Relaxed structures from a DFT study of a free-standing 1.55 nm diameter [100] nanowire of Ag (Fm-3m); 45 atoms per repeat

They can include metastable forms, forms that only their symmetry keeps from distorting, and reference structures, such as a clean host or a free molecule. Many lattices were held, and may come from another functional.

A wire (45 Ag atoms), relaxed in PBEsol:
45
Lattice="4.1051 0 0 0 25.8 0 0 -12.9 22.3435" pbc="T F F"
Ag 2.053 5.02 4.192
Ag 2.053 7.88 4.192
Ag 0 6.45 5.423
Ag 0 3.6 5.535
Ag 0 9.3 5.535
Ag 2.053 2.193 6.915
Ag 2.053 5.031 6.922
Ag 2.053 7.869 6.922
Ag 2.053 10.707 6.915
Ag 0 0.814 8.321
Ag 0 3.61 8.331
Ag 0 6.45 8.331
Ag 0 9.29 8.331
Ag 0 12.086 8.322
Ag 2.053 -0.53 9.741
Ag 2.053 5.026 9.748
Ag 2.053 7.874 9.748
Ag 2.053 13.43 9.741
Ag 2.053 2.2 9.753
Ag 2.053 10.7 9.753
Ag 0 0.7 11.172
Ag 0 3.609 11.172
Ag 0 6.45 11.172
Ag 0 9.291 11.172
Ag 0 12.2 11.172
Ag 2.053 -0.53 12.602
Ag 2.053 2.2 12.591
Ag 2.053 5.026 12.596
Ag 2.053 7.874 12.596
Ag 2.053 10.7 12.591
Ag 2.053 13.43 12.602
Ag 0 0.814 14.022
Ag 0 3.61 14.012
Ag 0 6.45 14.013
Ag 0 9.29 14.012
Ag 0 12.086 14.022
Ag 2.053 2.193 15.429
Ag 2.053 5.031 15.422
Ag 2.053 7.869 15.422
Ag 2.053 10.707 15.429
Ag 0 3.6 16.808
Ag 0 9.3 16.808
Ag 0 6.45 16.92
Ag 2.053 5.02 18.152
Ag 2.053 7.88 18.152

A wire (45 Ag atoms), relaxed in r2SCAN:
45
Lattice="4.1051 0 0 0 25.8 0 0 -12.9 22.3435" pbc="T F F"
Ag 2.053 4.992 4.092
Ag 2.053 7.908 4.091
Ag 0 6.45 5.349
Ag 0 3.532 5.436
Ag 0 9.368 5.435
Ag 2.053 2.105 6.828
Ag 2.053 10.794 6.829
Ag 2.053 5.002 6.862
Ag 2.053 7.898 6.862
Ag 0 0.713 8.256
Ag 0 3.553 8.276
Ag 0 6.45 8.294
Ag 0 9.347 8.276
Ag 0 12.187 8.256
Ag 2.053 -0.631 9.715
Ag 2.053 2.14 9.724
Ag 2.053 5.008 9.73
Ag 2.053 7.891 9.73
Ag 2.053 10.76 9.724
Ag 2.053 13.531 9.715
Ag 0 0.627 11.172
Ag 0 3.572 11.172
Ag 0 6.45 11.172
Ag 0 9.328 11.172
Ag 0 12.273 11.172
Ag 2.053 -0.631 12.628
Ag 2.053 2.14 12.619
Ag 2.053 5.009 12.613
Ag 2.053 7.892 12.613
Ag 2.053 10.76 12.619
Ag 2.053 13.531 12.628
Ag 0 6.45 14.05
Ag 0 0.713 14.088
Ag 0 3.553 14.068
Ag 0 9.347 14.068
Ag 0 12.187 14.088
Ag 2.053 2.106 15.515
Ag 2.053 5.002 15.481
Ag 2.053 7.898 15.481
Ag 2.053 10.795 15.515
Ag 0 3.532 16.908
Ag 0 9.368 16.908
Ag 0 6.45 16.995
Ag 2.053 4.992 18.252
Ag 2.053 7.908 18.252
